Relaxed point defects in Al4Mg3HgSe10 (C2)

Each is one defect in a periodic cell, named by the atoms that it adds and removes. Nearby atoms may have rearranged, and its site needn't be the most stable one. Unless it was free, the lattice is the bulk crystal's, which may come from another functional.

One interstitial Hg atom (Al16Hg5Mg12Se40, charge +2), loosely relaxed in r2SCAN:
73
Lattice="-11.6101 0 -0.0169 -5.8085 0 11.7499 -2.9008 13.7494 -5.8834" pbc="T T T"
Se -10.274 12.643 -4.549
Se -4.464 12.607 -4.534
Hg -8.863 11.09 -3.089
Mg -11.647 7.91 -2.973
Al -11.678 13.743 -2.986
Mg -5.798 7.936 -2.93
Hg -14.526 11.322 -2.945
Se -4.442 4.122 -1.547
Se -10.256 4.161 -1.541
Se -7.065 12.362 -1.546
Se -13.175 6.563 -1.397
Se -7.358 6.572 -1.4
Se -10.094 9.334 -1.426
Se -4.25 9.378 -1.424
Se -12.942 12.602 -1.348
Mg -11.676 10.83 -0.076
Mg -8.717 2.724 -0.011
Mg -2.913 2.713 -0.003
Al -11.633 5.357 0.003
Al -5.806 5.352 -0.02
Al -8.719 7.949 -0.003
Al -14.524 7.973 -0.015
Hg -8.693 13.736 -0.001
Mg -5.753 10.825 0.068
Se -16.095 12.598 1.32
Se -10.077 6.566 1.39
Se -4.268 6.563 1.38
Se -7.35 9.342 1.416
Se -13.18 9.376 1.408
Se -12.99 4.116 1.528
Se -7.18 4.155 1.527
Se -10.358 12.37 1.524
Se -10.232 1.331 1.554
Se -4.446 1.311 1.569
Al -2.873 0.094 2.892
Al -11.626 2.719 2.926
Al -5.769 2.791 2.884
Mg -11.64 7.928 2.916
Hg -14.525 11.297 2.926
Mg -5.798 7.91 2.955
Al -17.353 13.742 2.959
Hg -8.592 11.095 3.095
Se -7.319 1.462 4.239
Se -13.006 1.305 4.31
Se -10.282 4.168 4.31
Se -4.455 4.16 4.331
Se -15.897 9.399 4.444
Se -13.183 6.57 4.473
Se -7.375 6.578 4.5
Se -10.117 9.349 4.485
Se -18.762 12.642 4.515
Se -12.969 12.599 4.513
Mg -14.423 2.839 5.794
Al -14.536 7.988 5.844
Mg -8.819 2.823 5.93
Al -11.619 5.391 5.871
Al -5.819 5.374 5.876
Al -8.71 7.995 5.899
Mg -17.427 10.929 5.863
Mg -11.625 10.934 5.872
Se -15.874 6.574 7.243
Se -10.059 6.574 7.271
Se -18.965 9.409 7.282
Se -13.138 9.352 7.256
Se -10.239 1.306 7.429
Se -7.178 4.144 7.413
Se -12.957 4.166 7.426
Se -15.909 1.471 7.499
Al -11.616 2.718 8.812
Al -8.759 0.086 8.854
Al -5.865 2.79 8.872
Se -12.997 1.324 10.193
Se -7.188 1.306 10.181

One interstitial Hg atom (Al16Hg5Mg12Se40, charge +1, atomic moments summing to 0.6 μB), relaxed in r2SCAN:
73
Lattice="-11.6101 0 -0.0169 -5.8085 0 11.7499 -2.9008 13.7494 -5.8834" pbc="T T T"
Se -4.362 12.631 -4.653
Se -10.299 12.636 -4.558
Hg -8.829 11.163 -3.078
Mg -11.625 7.913 -2.964
Hg -14.546 11.328 -2.96
Mg -5.805 7.954 -2.948
Se -6.879 12.261 -1.699
Se -4.443 4.153 -1.562
Se -10.265 4.17 -1.518
Se -13.155 6.56 -1.384
Se -7.365 6.597 -1.406
Se -10.095 9.364 -1.428
Se -4.232 9.361 -1.432
Se -12.949 12.612 -1.375
Mg -11.713 10.833 -0.067
Mg -8.717 2.732 -0.011
Mg -2.912 2.758 0
Al -11.619 5.369 0.028
Al -5.812 5.369 -0.037
Al -14.524 7.961 -0.012
Al -8.717 7.986 -0.003
Hg -8.706 13.605 -0.009
Mg -5.721 10.835 0.057
Se -16.09 12.614 1.34
Se -10.066 6.596 1.401
Se -4.279 6.559 1.379
Se -13.208 9.364 1.421
Se -7.344 9.371 1.417
Se -10.276 1.342 1.503
Se -4.414 1.327 1.548
Se -12.991 4.148 1.546
Se -7.169 4.166 1.501
Se -10.549 12.271 1.676
Al -2.802 0.062 2.803
Al -8.802 0.029 2.862
Al -11.621 2.726 2.919
Al -5.784 2.773 2.868
Mg -5.816 7.913 2.948
Mg -11.634 7.954 2.933
Hg -14.511 11.326 2.944
Hg -8.616 11.169 3.075
Se -7.386 1.514 4.152
Se -12.996 1.304 4.274
Se -4.46 4.125 4.335
Se -10.278 4.15 4.323
Se -15.903 9.379 4.434
Se -13.176 6.558 4.465
Se -7.37 6.557 4.503
Se -10.095 9.344 4.501
Se -18.74 12.637 4.524
Se -13.067 12.628 4.637
Mg -14.444 2.777 5.807
Al -14.538 7.974 5.832
Mg -8.798 2.776 5.925
Al -5.816 5.345 5.878
Al -11.62 5.374 5.868
Al -8.705 7.976 5.906
Mg -17.427 10.91 5.86
Mg -11.62 10.938 5.87
Se -15.873 6.559 7.239
Se -13.152 9.346 7.236
Se -10.066 6.561 7.274
Se -18.956 9.384 7.286
Se -12.964 4.149 7.41
Se -7.173 4.121 7.416
Se -10.245 1.308 7.464
Se -15.853 1.521 7.589
Al -11.621 2.729 8.818
Al -14.436 0.031 8.87
Al -8.829 0.062 8.948
Al -5.85 2.773 8.888
Se -12.962 1.34 10.235
Se -7.217 1.324 10.209

One interstitial Al atom (Al17Hg4Mg12Se40, charge +3), loosely relaxed in r2SCAN:
73
Lattice="-11.6101 0 -0.0169 -5.8085 0 11.7499 -2.9008 13.7494 -5.8834" pbc="T T T"
Se -10.27 12.539 -4.573
Se -4.406 12.186 -4.231
Mg -5.849 7.877 -2.955
Al -11.612 13.61 -2.96
Mg -11.585 7.857 -2.886
Al -14.491 10.867 -2.917
Hg -8.725 11.248 -2.933
Al -5.809 13.723 -2.814
Se -13.118 12.271 -1.609
Se -10.27 4.069 -1.537
Se -4.471 4.067 -1.548
Se -4.197 9.397 -1.468
Se -13.177 6.504 -1.395
Se -7.357 6.507 -1.393
Se -10.083 9.344 -1.404
Se -7.18 12.524 -1.311
Mg -8.613 2.768 -0.057
Al -11.623 5.297 0.005
Al -5.807 5.297 0.001
Al -14.462 7.934 0.014
Al -8.725 7.911 -0.022
Mg -11.675 10.818 0
Mg -5.802 10.893 0.032
Mg -3.024 2.736 0.101
Se -10.344 12.568 1.299
Se -10.06 6.496 1.38
Se -4.274 6.561 1.36
Se -7.31 9.28 1.373
Se -16.042 12.528 1.365
Se -13.002 4.089 1.549
Se -13.171 9.33 1.461
Se -4.382 1.168 1.614
Se -7.125 4.066 1.58
Se -10.131 1.412 1.655
Hg -8.872 11.032 2.709
Mg -11.649 7.807 2.931
Al -11.716 13.644 2.909
Al -5.827 2.572 2.969
Al -11.695 2.747 3.025
Mg -5.813 7.864 2.965
Hg -14.559 11.236 3.03
Se -7.279 1.173 4.316
Se -18.71 12.26 4.301
Se -12.967 1.23 4.353
Se -4.487 4.011 4.359
Se -10.257 4.101 4.366
Se -10.095 9.279 4.441
Se -13.188 6.479 4.519
Se -7.362 6.537 4.54
Se -15.894 9.289 4.485
Se -12.934 12.521 4.591
Mg -11.655 10.743 5.837
Hg -20.261 13.717 5.826
Mg -14.538 2.641 5.899
Mg -8.742 2.626 5.891
Al -11.646 5.276 5.919
Al -5.831 5.256 5.897
Al -14.534 7.891 5.897
Al -8.78 7.889 5.887
Mg -17.374 10.787 5.932
Se -15.914 6.5 7.27
Se -10.084 6.501 7.308
Se -13.197 9.319 7.307
Se -10.261 1.226 7.443
Se -13.004 4.044 7.446
Se -7.212 4.056 7.434
Se -19.055 9.372 7.367
Se -4.457 1.212 7.469
Al -14.485 0.006 8.773
Al -11.64 2.626 8.825
Al -5.777 2.701 8.778
Se -7.346 1.367 10.138
Se -13.018 1.218 10.215

One interstitial Al atom (Al17Hg4Mg12Se40, charge +2, atomic moments summing to 0.7 μB), loosely relaxed in r2SCAN:
73
Lattice="-11.6101 0 -0.0169 -5.8085 0 11.7499 -2.9008 13.7494 -5.8834" pbc="T T T"
Se -10.28 12.548 -4.546
Se -4.573 12.039 -4.032
Mg -11.609 7.855 -2.891
Mg -5.843 7.91 -2.943
Al -14.513 10.854 -2.864
Hg -8.713 11.276 -2.919
Al -11.624 13.652 -2.942
Al -5.849 13.702 -2.736
Se -13.109 12.261 -1.594
Se -10.261 4.056 -1.549
Se -4.459 4.054 -1.536
Se -13.174 6.488 -1.381
Se -7.339 6.5 -1.398
Se -10.086 9.323 -1.418
Se -4.186 9.362 -1.41
Se -7.254 12.545 -1.218
Mg -8.641 2.714 -0.046
Al -11.618 5.262 0.002
Al -5.804 5.277 0.004
Al -8.725 7.894 -0.036
Mg -11.677 10.788 -0.003
Mg -5.807 10.895 0.037
Mg -2.994 2.686 0.085
Al -14.451 7.905 0.052
Se -15.962 12.543 1.269
Se -10.367 12.555 1.278
Se -10.058 6.479 1.37
Se -4.282 6.54 1.385
Se -7.323 9.271 1.351
Se -13.16 9.31 1.483
Se -4.375 1.16 1.645
Se -7.134 4.046 1.565
Se -12.997 4.07 1.552
Se -10.11 1.437 1.702
Hg -8.826 11.108 2.706
Al -17.336 13.733 2.813
Mg -11.622 7.804 2.944
Al -11.721 13.696 2.866
Al -5.829 2.573 2.969
Al -11.663 2.735 3.026
Mg -5.814 7.901 2.955
Hg -14.572 11.272 3.027
Se -18.553 12.178 4.167
Se -7.257 1.183 4.344
Se -4.486 4.034 4.339
Se -12.979 1.25 4.368
Se -10.262 4.126 4.379
Se -10.087 9.305 4.433
Se -13.176 6.487 4.531
Se -7.365 6.576 4.529
Se -15.878 9.298 4.485
Se -12.91 12.535 4.56
Mg -11.655 10.755 5.841
Hg -8.748 13.532 5.841
Mg -8.742 2.645 5.884
Mg -14.531 2.68 5.892
Al -11.641 5.288 5.938
Al -5.833 5.283 5.867
Al -14.533 7.9 5.899
Al -8.783 7.924 5.889
Mg -17.369 10.799 5.929
Se -15.924 6.511 7.262
Se -10.081 6.53 7.315
Se -13.208 9.326 7.308
Se -10.302 1.238 7.388
Se -4.431 1.24 7.446
Se -7.201 4.088 7.397
Se -19.061 9.391 7.378
Se -13.008 4.069 7.462
Al -11.632 2.635 8.816
Al -5.791 2.708 8.752
Se -7.395 1.435 10.031
Se -13.014 1.217 10.178

Se in place of one Mg atom (Al16Hg4Mg11Se41, charge +2), relaxed in r2SCAN:
72
Lattice="-11.6101 0 -0.0169 -5.8085 0 11.7499 -2.9008 13.7494 -5.8834" pbc="T T T"
Se -10.361 12.563 -4.523
Se -4.398 12.589 -4.519
Hg -8.561 11.477 -3.099
Mg -11.595 7.905 -2.965
Mg -5.835 7.893 -2.968
Hg -14.587 11.114 -2.994
Se -4.451 4.07 -1.566
Se -10.239 4.064 -1.542
Se -9.923 9.384 -1.545
Se -7.352 6.519 -1.397
Se -13.13 6.563 -1.399
Se -4.284 9.316 -1.419
Se -7.073 12.574 -1.363
Se -13.018 12.562 -1.286
Mg -8.692 2.644 0.006
Mg -2.916 2.64 -0.028
Al -11.609 5.289 -0.02
Al -5.8 5.28 -0.009
Al -14.52 7.93 -0.033
Al -8.7 7.927 -0.013
Mg -5.804 10.85 -0.009
Se -11.619 10.967 -0.017
Se -16.143 12.578 1.324
Se -10.213 12.552 1.261
Se -4.248 6.525 1.38
Se -10.086 6.561 1.361
Se -7.329 9.316 1.394
Se -12.978 4.061 1.5
Se -7.15 4.069 1.547
Se -13.294 9.402 1.496
Se -10.223 1.254 1.61
Se -4.384 1.26 1.591
Al -11.608 2.703 2.937
Al -5.766 2.678 2.948
Mg -11.622 7.905 2.92
Mg -5.777 7.896 2.942
Al -2.834 0.029 2.955
Al -8.645 0.087 2.959
Hg -8.634 11.104 2.966
Hg -14.667 11.493 3.079
Se -12.919 1.256 4.33
Se -4.418 4.095 4.348
Se -10.259 4.155 4.295
Se -7.175 1.308 4.364
Se -10.078 9.329 4.448
Se -15.885 9.396 4.435
Se -7.325 6.541 4.491
Se -13.19 6.573 4.462
Se -18.817 12.585 4.478
Se -12.857 12.565 4.495
Al -11.645 5.328 5.845
Mg -17.475 10.887 5.828
Mg -14.513 2.636 5.856
Mg -8.709 2.786 5.863
Al -5.772 5.326 5.887
Al -8.708 7.925 5.867
Al -14.513 8.006 5.855
Mg -11.549 10.886 5.889
Se -10.089 6.539 7.242
Se -15.836 6.573 7.246
Se -18.953 9.336 7.268
Se -13.144 9.397 7.275
Se -10.241 1.312 7.371
Se -4.498 1.257 7.398
Se -12.998 4.094 7.382
Se -7.159 4.148 7.432
Al -14.583 0.031 8.773
Al -8.774 0.084 8.773
Al -11.651 2.681 8.786
Al -5.807 2.701 8.793
Se -13.032 1.259 10.142
Se -7.194 1.251 10.119

Se in place of one Mg atom (Al16Hg4Mg11Se41, charge -2), relaxed in r2SCAN:
72
Lattice="-11.6101 0 -0.0169 -5.8085 0 11.7499 -2.9008 13.7494 -5.8834" pbc="T T T"
Se -10.226 12.59 -4.562
Se -4.559 12.585 -4.509
Mg -5.786 7.963 -3.001
Hg -8.608 11.218 -3.042
Hg -14.537 11.347 -2.975
Al -11.63 13.69 -2.997
Mg -11.575 8.006 -2.906
Se -10.258 4.126 -1.59
Se -4.388 4.111 -1.534
Se -7.342 6.591 -1.458
Se -4.281 9.41 -1.463
Se -13.138 6.587 -1.433
Se -10.011 9.417 -1.429
Se -12.917 12.535 -1.371
Se -7.168 12.599 -1.373
Mg -8.755 2.678 -0.08
Al -5.825 5.352 -0.082
Al -14.497 8.033 -0.061
Mg -2.824 2.687 -0.031
Al -11.523 5.445 -0.018
Al -8.704 7.958 -0.002
Mg -11.614 10.823 0.035
Mg -5.815 10.922 -0.02
Se -4.302 6.581 1.281
Se -10.248 12.548 1.343
Se -16.035 12.582 1.274
Se -12.885 4.102 1.438
Se -7.219 4.119 1.442
Se -10.072 6.662 1.361
Se -13.09 9.246 1.383
Se -7.319 9.382 1.396
Se -10.221 1.277 1.543
Se -4.391 1.339 1.533
Hg -14.37 11.147 2.681
Al -5.939 2.633 2.807
Al -11.574 2.729 2.902
Mg -5.768 7.949 2.912
Al -11.597 13.713 2.916
Al -2.93 0.065 2.972
Hg -8.732 11.256 3.025
Se -7.231 1.229 4.232
Se -13.032 1.413 4.281
Se -10.163 4.101 4.303
Se -14.194 5.712 4.261
Se -4.788 3.95 4.437
Se -15.79 9.312 4.393
Se -12.974 12.519 4.438
Se -18.627 12.599 4.424
Se -7.348 6.656 4.52
Se -12.266 7.218 4.478
Se -9.997 9.432 4.527
Al -14.483 7.694 5.674
Mg -8.69 2.631 5.836
Mg -14.397 3.035 5.793
Mg -17.277 10.903 5.767
Al -11.346 5.49 5.862
Al -8.618 8.143 5.929
Mg -11.651 10.849 5.85
Al -5.935 5.384 5.966
Se -13.218 9.28 7.228
Se -15.945 6.557 7.292
Se -18.827 9.506 7.303
Se -10.194 1.277 7.429
Se -4.276 1.445 7.384
Se -12.764 4.257 7.377
Se -9.839 6.644 7.37
Se -7.254 4.065 7.457
Al -14.441 0.058 8.713
Al -11.529 2.735 8.778
Al -5.782 2.688 8.779
Se -7.162 1.259 10.14
Se -12.968 1.358 10.112

Se in place of one Mg atom (Al16Hg4Mg11Se41, charge +1, atomic moments summing to 0.6 μB), loosely relaxed in r2SCAN:
72
Lattice="-11.6101 0 -0.0169 -5.8085 0 11.7499 -2.9008 13.7494 -5.8834" pbc="T T T"
Se -10.329 12.526 -4.464
Se -4.398 12.564 -4.506
Mg -11.618 7.857 -2.957
Mg -5.821 7.918 -2.966
Al -5.79 13.736 -2.953
Hg -14.58 11.129 -2.921
Hg -8.722 11.222 -2.898
Se -10.236 4.095 -1.56
Se -4.444 4.074 -1.556
Se -10.016 9.246 -1.502
Se -13.171 6.505 -1.399
Se -7.322 6.507 -1.411
Se -4.272 9.316 -1.381
Se -7.127 12.558 -1.375
Se -13.098 12.823 -1.31
Mg -8.696 2.679 -0.024
Mg -2.912 2.674 -0.001
Al -11.609 5.3 -0.019
Al -5.8 5.283 -0.009
Al -14.507 7.903 0.014
Al -8.712 7.897 -0.048
Mg -5.804 10.89 -0.009
Se -11.597 11.434 -0.039
Se -16.088 12.56 1.337
Se -10.128 12.816 1.28
Se -10.047 6.501 1.368
Se -4.283 6.51 1.396
Se -7.341 9.318 1.361
Se -10.241 1.298 1.547
Se -12.983 4.091 1.518
Se -7.158 4.071 1.535
Se -13.199 9.262 1.46
Se -4.401 1.253 1.557
Al -8.675 0.117 2.903
Al -11.622 2.704 2.923
Al -5.768 2.677 2.917
Mg -11.605 7.86 2.915
Mg -5.79 7.92 2.944
Hg -8.644 11.122 2.896
Hg -14.503 11.225 2.871
Al -17.427 13.737 2.914
Se -12.983 1.268 4.284
Se -7.192 1.332 4.313
Se -10.268 4.125 4.314
Se -4.419 4.083 4.326
Se -10.076 9.341 4.43
Se -12.894 12.526 4.433
Se -13.173 6.546 4.487
Se -7.337 6.549 4.492
Se -15.894 9.382 4.455
Se -18.816 12.561 4.466
Mg -14.512 2.652 5.856
Mg -8.709 2.758 5.863
Al -11.639 5.314 5.869
Al -5.777 5.313 5.862
Al -14.514 7.988 5.858
Al -8.709 7.955 5.867
Mg -17.456 10.899 5.853
Mg -11.57 10.9 5.864
Se -15.854 6.545 7.228
Se -10.078 6.547 7.242
Se -18.956 9.346 7.287
Se -13.136 9.384 7.258
Se -10.227 1.335 7.417
Se -4.431 1.272 7.445
Se -12.996 4.082 7.403
Se -7.15 4.121 7.412
Al -8.75 0.113 8.826
Al -11.646 2.68 8.815
Al -5.796 2.702 8.806
Se -13.014 1.253 10.175
Se -7.179 1.292 10.177

Se in place of one Mg atom (Al16Hg4Mg11Se41, charge -1, atomic moments summing to 0.6 μB), loosely relaxed in r2SCAN:
72
Lattice="-11.6101 0 -0.0169 -5.8085 0 11.7499 -2.9008 13.7494 -5.8834" pbc="T T T"
Se -10.237 12.613 -4.571
Se -4.509 12.567 -4.542
Mg -5.804 7.969 -2.987
Hg -14.521 11.341 -2.965
Hg -8.666 11.282 -2.998
Al -11.618 13.717 -2.988
Mg -11.548 7.962 -2.93
Se -10.257 4.138 -1.582
Se -4.414 4.122 -1.563
Se -4.273 9.407 -1.46
Se -13.136 6.582 -1.433
Se -7.343 6.585 -1.44
Se -10.015 9.4 -1.444
Se -12.9 12.537 -1.373
Se -7.134 12.6 -1.385
Mg -8.738 2.712 -0.056
Al -5.825 5.34 -0.072
Al -14.48 8.044 -0.06
Mg -2.856 2.704 -0.044
Al -11.528 5.452 -0.011
Al -8.721 7.954 0.004
Mg -11.612 10.811 0.026
Mg -5.809 10.914 -0.019
Se -4.309 6.605 1.286
Se -10.271 12.548 1.344
Se -16.07 12.599 1.291
Se -12.902 4.108 1.447
Se -10.077 6.652 1.383
Se -13.083 9.25 1.405
Se -7.339 9.39 1.386
Se -10.209 1.294 1.54
Se -4.378 1.321 1.523
Se -7.184 4.123 1.486
Hg -14.33 11.212 2.629
Al -5.877 2.634 2.826
Al -2.899 0.029 2.929
Al -11.58 2.717 2.897
Mg -5.791 7.978 2.909
Al -11.607 13.731 2.92
Hg -8.734 11.267 2.987
Se -14.144 5.884 4.094
Se -7.205 1.253 4.246
Se -12.993 1.344 4.26
Se -10.157 4.104 4.276
Se -4.637 3.942 4.443
Se -15.827 9.401 4.36
Se -12.977 12.532 4.441
Se -7.319 6.62 4.508
Se -10.006 9.377 4.509
Se -18.695 12.582 4.477
Se -12.274 7.277 4.602
Al -14.532 7.884 5.684
Mg -8.678 2.643 5.84
Mg -17.32 10.912 5.806
Mg -11.634 10.859 5.832
Mg -14.439 2.74 5.87
Al -11.33 5.409 5.878
Al -5.877 5.354 5.93
Al -8.613 8.094 5.92
Se -15.863 6.549 7.221
Se -12.842 4.211 7.312
Se -13.222 9.34 7.25
Se -18.837 9.453 7.307
Se -10.199 1.298 7.425
Se -4.362 1.34 7.441
Se -7.216 4.083 7.437
Se -9.876 6.62 7.365
Al -14.477 0.014 8.773
Al -11.568 2.731 8.765
Al -5.795 2.697 8.807
Se -12.996 1.362 10.116
Se -7.184 1.278 10.153

Se in place of one Hg atom (Al16Hg3Mg12Se41, charge +2), loosely relaxed in r2SCAN:
72
Lattice="-11.6101 0 -0.0169 -5.8085 0 11.7499 -2.9008 13.7494 -5.8834" pbc="T T T"
Se -10.316 12.563 -4.551
Se -4.291 12.503 -4.339
Mg -5.852 7.882 -2.988
Se -14.512 11.096 -2.953
Hg -8.713 11.343 -2.952
Mg -11.555 7.867 -2.922
Se -10.245 4.113 -1.576
Se -4.438 4.092 -1.561
Se -13.139 12.507 -1.539
Se -13.155 6.542 -1.407
Se -7.354 6.555 -1.384
Se -10.073 9.39 -1.444
Se -7.107 12.56 -1.351
Se -4.319 9.297 -1.32
Mg -8.704 2.7 -0.049
Mg -2.894 2.694 -0.017
Al -11.601 5.307 -0.02
Al -5.811 5.285 -0.023
Al -14.442 7.922 0.039
Al -8.719 7.977 -0.017
Mg -11.662 10.81 0.005
Mg -5.82 10.921 0.09
Se -10.366 12.584 1.259
Se -10.058 6.547 1.357
Se -4.293 6.561 1.363
Se -7.367 9.366 1.414
Se -16.041 12.578 1.368
Se -10.294 1.334 1.499
Se -12.993 4.133 1.525
Se -7.152 4.059 1.535
Se -13.178 9.364 1.458
Se -4.355 1.233 1.574
Al -8.741 0.103 2.798
Hg -8.709 11.367 2.812
Al -5.806 2.628 2.927
Al -11.615 2.753 2.928
Mg -11.604 7.891 2.925
Mg -5.812 7.939 2.932
Hg -14.516 11.364 3.041
Al -2.881 0.109 3.074
Se -7.26 1.235 4.285
Se -10.231 4.136 4.321
Se -4.462 4.057 4.325
Se -12.938 1.335 4.357
Se -15.857 9.359 4.428
Se -10.035 9.364 4.396
Se -13.155 6.55 4.492
Se -7.33 6.543 4.485
Se -18.782 12.572 4.46
Se -12.85 12.582 4.583
Al -8.76 7.92 5.809
Mg -11.557 10.811 5.84
Mg -17.399 10.913 5.761
Mg -14.519 2.71 5.901
Mg -8.717 2.697 5.878
Al -11.616 5.311 5.873
Al -5.804 5.284 5.878
Al -14.502 7.975 5.861
Se -15.863 6.543 7.222
Se -18.881 9.282 7.167
Se -10.06 6.55 7.257
Se -13.154 9.397 7.285
Se -10.227 1.276 7.426
Se -4.42 1.277 7.436
Se -12.972 4.114 7.425
Se -7.17 4.089 7.422
Al -14.512 0.031 8.8
Al -8.709 0.025 8.805
Al -11.62 2.673 8.802
Al -5.797 2.672 8.814
Se -12.993 1.274 10.182
Se -7.191 1.271 10.188

Se in place of one Hg atom (Al16Hg3Mg12Se41, charge +1, atomic moments summing to 0.6 μB), loosely relaxed in r2SCAN:
72
Lattice="-11.6101 0 -0.0169 -5.8085 0 11.7499 -2.9008 13.7494 -5.8834" pbc="T T T"
Se -10.334 12.529 -4.541
Se -4.315 12.696 -4.415
Mg -5.813 7.872 -2.96
Se -14.485 11.398 -2.986
Mg -11.593 7.856 -2.943
Hg -8.71 11.334 -2.949
Se -10.241 4.107 -1.572
Se -4.462 4.097 -1.546
Se -13.114 12.695 -1.475
Se -13.149 6.511 -1.383
Se -7.367 6.546 -1.383
Se -4.279 9.244 -1.376
Se -10.098 9.38 -1.447
Se -7.088 12.527 -1.356
Mg -8.695 2.695 -0.056
Mg -2.905 2.695 -0.018
Al -11.598 5.3 -0.009
Al -5.821 5.309 0.001
Al -14.497 7.907 0.019
Al -8.727 7.981 -0.019
Mg -11.715 10.833 -0.045
Mg -5.751 10.84 0.011
Se -10.377 12.556 1.265
Se -4.273 6.515 1.403
Se -10.065 6.554 1.367
Se -13.192 9.356 1.432
Se -7.352 9.363 1.397
Se -16.055 12.541 1.362
Se -10.245 1.341 1.517
Se -12.986 4.105 1.525
Se -7.171 4.065 1.53
Se -4.4 1.265 1.565
Al -8.7 0.106 2.835
Hg -8.711 11.335 2.82
Al -11.614 2.727 2.927
Al -5.806 2.668 2.93
Mg -11.606 7.927 2.925
Mg -5.809 7.922 2.93
Al -17.414 13.741 2.918
Al -2.922 0.108 3.04
Hg -14.513 11.332 3.031
Se -12.982 1.34 4.338
Se -7.214 1.268 4.299
Se -10.239 4.11 4.322
Se -4.439 4.063 4.332
Se -15.87 9.358 4.445
Se -10.025 9.356 4.421
Se -7.344 6.507 4.452
Se -13.15 6.557 4.483
Se -18.773 12.535 4.469
Se -12.841 12.556 4.577
Al -8.717 7.901 5.828
Mg -17.467 10.835 5.838
Mg -14.527 2.699 5.907
Mg -8.707 2.699 5.879
Al -11.622 5.302 5.861
Al -5.792 5.308 5.857
Al -14.495 7.98 5.866
Mg -11.507 10.835 5.891
Se -15.85 6.536 7.225
Se -10.071 6.516 7.235
Se -18.923 9.224 7.22
Se -13.128 9.385 7.291
Se -10.22 1.285 7.436
Se -12.979 4.106 7.422
Se -7.147 4.095 7.407
Se -4.418 1.267 7.451
Al -8.709 0.012 8.804
Al -11.623 2.676 8.803
Al -5.796 2.676 8.814
Se -12.997 1.265 10.169
Se -7.2 1.282 10.176

Se in place of one Al atom (Al15Hg4Mg12Se41, charge +1), relaxed in r2SCAN:
72
Lattice="-11.6101 0 -0.0169 -5.8085 0 11.7499 -2.9008 13.7494 -5.8834" pbc="T T T"
Se -10.282 12.56 -4.559
Se -4.494 12.565 -4.536
Mg -11.617 7.923 -2.97
Hg -14.513 11.327 -2.96
Hg -8.708 11.325 -2.952
Mg -5.8 7.924 -2.945
Se -4.43 4.093 -1.569
Se -10.232 4.111 -1.545
Se -10.049 9.344 -1.455
Se -7.337 6.541 -1.398
Se -13.148 6.56 -1.396
Se -4.245 9.364 -1.435
Se -12.914 12.562 -1.375
Se -7.127 12.559 -1.353
Mg -11.61 10.839 -0.065
Mg -8.698 2.684 0.004
Mg -2.924 2.712 0.037
Al -11.606 5.33 -0.013
Al -5.791 5.314 -0.015
Al -14.511 7.976 -0.022
Al -8.706 7.952 -0.023
Mg -5.788 10.87 -0.019
Se -10.139 12.531 1.235
Se -16.084 12.573 1.324
Se -10.057 6.549 1.373
Se -4.245 6.544 1.371
Se -7.328 9.335 1.391
Se -13.143 9.372 1.407
Se -12.96 4.105 1.527
Se -7.152 4.104 1.528
Se -10.218 1.287 1.552
Se -4.418 1.281 1.567
Al -8.702 0.006 2.912
Al -2.907 0.008 2.943
Al -11.61 2.676 2.921
Al -5.805 2.684 2.93
Mg -11.611 7.908 2.921
Mg -5.805 7.886 2.929
Hg -14.583 11.222 2.904
Hg -8.634 11.22 2.933
Se -11.609 13.734 2.919
Se -13.001 1.284 4.289
Se -7.192 1.278 4.29
Se -10.258 4.109 4.312
Se -4.456 4.107 4.329
Se -15.89 9.336 4.447
Se -10.076 9.368 4.432
Se -13.163 6.549 4.471
Se -7.363 6.544 4.491
Se -18.742 12.569 4.496
Se -13.073 12.538 4.599
Mg -14.521 2.682 5.834
Mg -8.685 2.711 5.818
Al -11.612 5.329 5.854
Al -5.818 5.314 5.874
Al -14.515 7.952 5.866
Al -8.711 7.974 5.866
Mg -11.604 10.841 5.903
Mg -17.429 10.868 5.858
Se -15.881 6.54 7.242
Se -10.072 6.558 7.242
Se -10.358 1.328 7.307
Se -18.978 9.368 7.274
Se -13.173 9.351 7.29
Se -4.409 1.288 7.436
Se -12.986 4.107 7.383
Se -7.179 4.09 7.425
Al -14.513 0.009 8.795
Al -11.661 2.714 8.819
Al -5.759 2.713 8.793
Se -13.007 1.284 10.176
Se -7.059 1.325 10.307
